Relaxed structures from a DFT study of the reaction Al(CH3)2Cl* → Al(CH3)2* + Cl* on Al-terminated θ-CuAl2(001) precovered with 15.7 Al per nm²

They can include metastable forms and reference structures, such as a clean host or a free molecule. Learned potentials proposed many of the starting structures, and made any amorphous part.

A slab (Al87Cu24), relaxed in rev-vdW-DF2 with the first 48 atoms held:
111
Lattice="12.0884 0 0 0 12.0884 0 0 0 27.5" pbc="T T F"
Al 3.979 0.957 6
Al 10.023 0.957 6
Al 0.957 2.065 6
Al 7.001 2.065 6
Al 5.088 3.979 6
Al 11.132 3.979 6
Al 2.065 5.088 6
Al 8.11 5.088 6
Al 3.979 7.001 6
Al 10.023 7.001 6
Al 0.957 8.11 6
Al 7.001 8.11 6
Al 5.088 10.023 6
Al 11.132 10.023 6
Al 2.065 11.132 6
Al 8.11 11.132 6
Cu 0 0 7.218
Cu 6.044 0 7.218
Cu 3.022 3.022 7.218
Cu 9.066 3.022 7.218
Cu 0 6.044 7.218
Cu 6.044 6.044 7.218
Cu 3.022 9.066 7.218
Cu 9.066 9.066 7.218
Al 2.065 0.957 8.435
Al 8.11 0.957 8.435
Al 5.088 2.065 8.435
Al 11.132 2.065 8.435
Al 0.957 3.979 8.435
Al 7.001 3.979 8.435
Al 3.979 5.088 8.435
Al 10.023 5.088 8.435
Al 2.065 7.001 8.435
Al 8.11 7.001 8.435
Al 5.088 8.11 8.435
Al 11.132 8.11 8.435
Al 0.957 10.023 8.435
Al 7.001 10.023 8.435
Al 3.979 11.132 8.435
Al 10.023 11.132 8.435
Cu 0 0 9.653
Cu 6.044 0 9.653
Cu 3.022 3.022 9.653
Cu 9.066 3.022 9.653
Cu 0 6.044 9.653
Cu 6.044 6.044 9.653
Cu 3.022 9.066 9.653
Cu 9.066 9.066 9.653
Al 3.974 0.941 10.777
Al 9.991 0.924 10.803
Al 0.942 2.077 10.816
Al 7.003 2.078 10.805
Al 5.04 4.031 10.84
Al 11.144 3.963 10.816
Al 8.098 5.108 10.781
Al 10.008 6.996 10.778
Al 1.008 8.063 10.841
Al 6.987 8.135 10.838
Al 5.113 10.008 10.838
Al 11.144 10.025 10.806
Al 2.085 11.12 10.782
Al 2.074 5.096 10.864
Al 3.98 7.002 10.885
Al 8.097 11.119 10.875
Cu 6.105 0.012 12.14
Cu 2.972 3.02 12.126
Cu 9.065 3.036 12.111
Cu -0.001 5.993 12.127
Cu 6.006 6.073 12.136
Cu 3.051 9.026 12.136
Cu 9.081 9.126 12.14
Cu 0.014 12.086 12.111
Al 2.152 0.852 13.04
Al 5.111 2.152 12.961
Al 7 3.971 13.039
Al 9.919 5.174 13.04
Al 11.222 8.132 12.962
Al 0.951 10.023 13.042
Al 11.132 2.065 13.074
Al 8.028 7.112 13.162
Al 4.09 11.05 13.162
Al 8.175 0.998 13.264
Al 0.963 3.984 13.322
Al 3.922 5.079 13.293
Al 2.058 6.941 13.292
Al 10.069 11.193 13.269
Al 5.118 8.139 13.383
Al 7.041 10.061 13.435
Al 5.933 0.292 14.739
Al 9.361 8.951 14.741
Al 3.106 2.757 14.788
Al 6.164 5.875 14.77
Al 11.824 6.126 14.788
Al 2.853 9.182 14.769
Al 8.992 3.304 14.912
Al 0.281 12.02 14.912
Al 9.856 0.791 15.43
Al 5.919 3.123 15.37
Al 0.104 8.939 15.371
Al 11.783 2.73 15.514
Al 9.058 6.085 15.489
Al 3.062 12.081 15.489
Al 7.147 8.112 15.957
Al 5.086 10.172 15.956
Al 7.808 10.828 16.118
Al 1.458 4.478 16.166
Al 4.088 4.869 16.225
Al 1.848 7.107 16.228
Al 4.509 7.531 16.182
Al 10.531 10.602 16.55
Al 7.579 1.462 16.553
